Relaxed structures: Pmmn CuTe(001) on P42/mnm TaO2(101)

9 cells of CuTe(001) on 4 of TaO2(101), with [210] along [1-1-1]; the film is strained by +0.9% and −2.2% in the plane and +0.5% along its normal. The learned potential PET-MAD placed the film on the substrate, for up to three pairs of terminations. DFT then relaxed up to 6 Å on each side of the interface, with the rest of the substrate held and the rest of the film rigid, and the same atoms of each slab alone.

The interface (36 Cu, 80 O, 40 Ta and 36 Te atoms), relaxed in r2SCAN+rVV10:
192
Lattice="4.948 5.7118 0 -9.896 11.4236 0 0 0 38.4" pbc="T T F"
O -3.59 4.767 7.048
O 1.358 4.767 7.048
O -8.538 10.479 7.048
O -3.59 10.479 7.048
O 1.124 1.908 7.053
O -3.824 7.62 7.053
O 1.124 7.62 7.053
O -3.824 13.331 7.053
Ta 0.173 0.265 7.818
Ta -2.646 3.123 7.823
Ta 2.302 3.123 7.823
Ta -4.775 5.977 7.818
Ta 0.173 5.977 7.818
Ta -7.594 8.835 7.823
Ta -2.646 8.835 7.823
Ta -4.775 11.689 7.818
O -1.085 4.396 8.24
O -6.033 10.107 8.24
O -1.085 10.107 8.24
O -6.033 15.819 8.24
O -1.385 7.253 8.252
O 3.563 7.253 8.252
O -6.333 12.964 8.252
O -1.385 12.964 8.252
O 1.374 3.368 9.585
O -3.85 6.224 9.58
O 1.098 6.224 9.58
O -3.575 9.08 9.585
O 1.374 9.08 9.585
O -8.798 11.935 9.58
O -3.85 11.935 9.58
O -3.575 14.791 9.585
Ta -0.095 4.629 10.076
Ta -2.381 7.488 10.08
Ta 2.567 7.488 10.08
Ta -5.043 10.341 10.076
Ta -0.095 10.341 10.076
Ta -7.329 13.2 10.08
Ta -2.381 13.2 10.08
Ta -5.043 16.053 10.076
O -0.975 2.878 10.919
O -1.5 5.735 10.918
O 3.448 5.735 10.918
O -5.923 8.589 10.919
O -0.975 8.589 10.919
O -6.448 11.447 10.918
O -1.5 11.447 10.918
O -5.923 14.301 10.919
O 0.947 4.53 11.941
O -3.42 7.388 11.942
O 1.528 7.388 11.942
O -4.002 10.242 11.941
O 0.946 10.242 11.941
O -8.368 13.099 11.942
O -3.42 13.099 11.942
O -4.001 15.954 11.941
Ta 0 2.851 12.696
Ta -2.474 5.707 12.696
Ta 2.474 5.707 12.696
Ta -4.948 8.563 12.696
Ta 0 8.563 12.696
Ta -7.422 11.419 12.696
Ta -2.474 11.419 12.696
Ta -4.948 14.274 12.696
O -1.05 1.222 13.231
O 3.527 4.077 13.209
O -1.032 6.909 13.271
O -6.358 9.77 13.255
O -1.445 9.778 13.288
O -5.948 12.607 13.265
O -1.44 4.058 13.367
O -5.94 6.979 13.369
O 1.086 3.104 14.448
O -3.526 6.098 14.373
O -3.981 8.795 14.427
O -8.498 11.698 14.432
O -3.861 14.521 14.45
O 1.423 5.945 14.504
O 1.016 8.89 14.526
O -3.559 11.677 14.469
Ta -0.033 1.508 15.046
Ta 2.571 4.359 15.042
Ta -0.004 7.213 15.036
Ta -7.388 10.09 15.025
Ta -2.483 4.411 15.097
Ta -2.536 10.021 15.062
Ta -5.025 12.98 15.085
Ta -4.948 7.084 15.332
O -1.552 2.616 15.778
O -0.941 5.43 15.849
O 4.06 5.426 15.824
O -6.45 8.32 15.801
O -1.54 8.251 15.841
O -0.985 11.059 15.788
O -5.892 11.16 15.82
O -6.539 13.987 15.838
O 0.954 1.524 16.844
O 1.481 4.342 16.796
O -8.409 10.128 16.836
O 1.031 7.204 16.884
O -3.936 13.006 16.886
O -3.453 10.143 16.958
O -3.411 4.346 17.057
O -3.862 7.352 17.066
Ta 0.038 11.252 17.498
Ta -0.001 5.319 17.64
Ta 2.547 8.182 17.622
Ta -4.999 11.194 17.616
Ta -2.425 14.039 17.628
Ta -2.213 8.323 17.713
Ta -7.508 13.981 17.738
Ta -4.94 16.747 17.727
O 3.556 6.691 18.01
O -6.061 9.706 18.05
O -1.007 9.685 18.044
O -6.317 12.586 18.044
O -6.103 15.338 18.001
O -1.011 3.841 18.073
O -1.233 6.76 18.104
O -1.408 12.557 18.074
Te 1.054 1.219 19.97
Te 1.643 4.662 19.994
Te -3.987 14.808 20.032
Te 1.94 8.108 20.399
Te -4.725 11.427 20.477
Te -2.392 5.379 20.646
Te -1.869 8.27 20.734
Te -5.292 8.469 20.785
Te -0.967 11.305 20.819
Cu -6.192 15.401 21.527
Cu -0.828 1.816 21.7
Cu -6.865 12.296 21.687
Cu -0.201 4.851 21.921
Cu -8.944 10.931 22.035
Cu 1.402 2.968 22.083
Cu 2.007 6.079 22.209
Cu 0.127 7.75 22.234
Cu -7.388 9.003 22.169
Cu -4.629 13.457 22.278
Cu -2.976 11.586 22.378
Cu -4.152 5.454 22.632
Cu -3.468 8.296 22.683
Cu -2.372 3.716 22.756
Cu -5.217 10.044 22.941
Cu -1.323 9.763 23.026
Cu -1.9 6.31 23.188
Cu -5.747 7.326 23.194
Te 4.003 5.594 23.663
Te -6.618 13.983 23.755
Te -0.305 3.033 24.012
Te -7.297 10.906 24.028
Te 0.368 6.163 24.276
Te -3.021 13.264 24.364
Te 0.683 9.19 24.465
Te -3.299 10.181 24.595
Te -3.796 6.877 24.813
Te 1.687 4.339 27.695
Te -2.161 4.973 27.695
Te 2.237 7.512 27.695
Te -1.612 8.146 27.695
Te -5.46 8.781 27.695
Te -1.062 11.32 27.695
Te -4.91 11.954 27.695
Te -8.759 12.589 27.695
Te -4.361 15.128 27.695
Cu -0.784 1.491 29.385
Cu -0.234 4.664 29.385
Cu -4.082 5.299 29.385
Cu 0.316 7.837 29.385
Cu -3.533 8.472 29.385
Cu -7.381 9.107 29.385
Cu -2.983 11.645 29.385
Cu -6.831 12.28 29.385
Cu -6.281 15.453 29.385
Cu 1.413 2.755 29.86
Cu -2.436 3.39 29.86
Cu 1.962 5.929 29.86
Cu -1.886 6.563 29.86
Cu -5.735 7.198 29.86
Cu -1.336 9.736 29.86
Cu -5.185 10.371 29.86
Cu -9.033 11.006 29.86
Cu -4.635 13.544 29.86
Te -0.515 3.066 31.558
Te 3.883 5.605 31.558
Te 0.035 6.239 31.558
Te -3.814 6.874 31.558
Te 0.584 9.413 31.558
Te -3.264 10.047 31.558
Te -7.112 10.682 31.558
Te -2.714 13.22 31.558
Te -6.563 13.855 31.558

The strained slab of Pmmn CuTe(001) alone (36 Cu and 36 Te atoms), relaxed in r2SCAN+rVV10:
72
Lattice="4.948 5.7118 0 -9.896 11.4236 0 0 0 24" pbc="T T F"
Te 1.689 4.314 6.507
Te -2.159 4.949 6.507
Te 2.239 7.487 6.507
Te -1.609 8.122 6.507
Te -5.458 8.757 6.507
Te -1.06 11.295 6.507
Te -4.908 11.93 6.507
Te -8.756 12.564 6.507
Te -4.358 15.103 6.507
Cu -0.784 1.46 8.2
Cu -0.234 4.633 8.2
Cu -4.083 5.268 8.2
Cu 0.316 7.806 8.2
Cu -3.533 8.441 8.2
Cu -7.381 9.076 8.2
Cu -2.983 11.614 8.2
Cu -6.832 12.249 8.2
Cu -6.282 15.422 8.2
Cu 1.415 2.729 8.679
Cu -2.434 3.364 8.679
Cu 1.964 5.902 8.679
Cu -1.884 6.537 8.679
Cu -5.732 7.172 8.679
Cu -1.334 9.71 8.679
Cu -5.183 10.345 8.679
Cu -9.031 10.979 8.679
Cu -4.633 13.518 8.679
Te -0.51 3.045 10.363
Te 3.889 5.584 10.363
Te 0.04 6.218 10.363
Te -3.808 6.853 10.363
Te 0.59 9.392 10.363
Te -3.259 10.026 10.363
Te -7.107 10.661 10.363
Te -2.709 13.199 10.363
Te -6.557 13.834 10.363
Te 1.689 4.318 13.574
Te -2.16 4.952 13.574
Te 2.239 7.491 13.574
Te -1.61 8.126 13.574
Te -5.458 8.76 13.574
Te -1.06 11.299 13.574
Te -4.909 11.934 13.574
Te -8.757 12.568 13.574
Te -4.359 15.107 13.574
Cu -0.782 1.47 15.264
Cu -0.232 4.643 15.264
Cu -4.08 5.278 15.264
Cu 0.318 7.816 15.264
Cu -3.531 8.451 15.264
Cu -7.379 9.086 15.264
Cu -2.981 11.624 15.264
Cu -6.829 12.259 15.264
Cu -6.28 15.432 15.264
Cu 1.414 2.735 15.739
Cu -2.434 3.369 15.739
Cu 1.964 5.908 15.739
Cu -1.884 6.542 15.739
Cu -5.733 7.177 15.739
Cu -1.335 9.716 15.739
Cu -5.183 10.35 15.739
Cu -9.031 10.985 15.739
Cu -4.633 13.524 15.739
Te -0.513 3.045 17.437
Te 3.885 5.584 17.437
Te 0.037 6.218 17.437
Te -3.812 6.853 17.437
Te 0.586 9.392 17.437
Te -3.262 10.026 17.437
Te -7.111 10.661 17.437
Te -2.712 13.2 17.437
Te -6.561 13.834 17.437
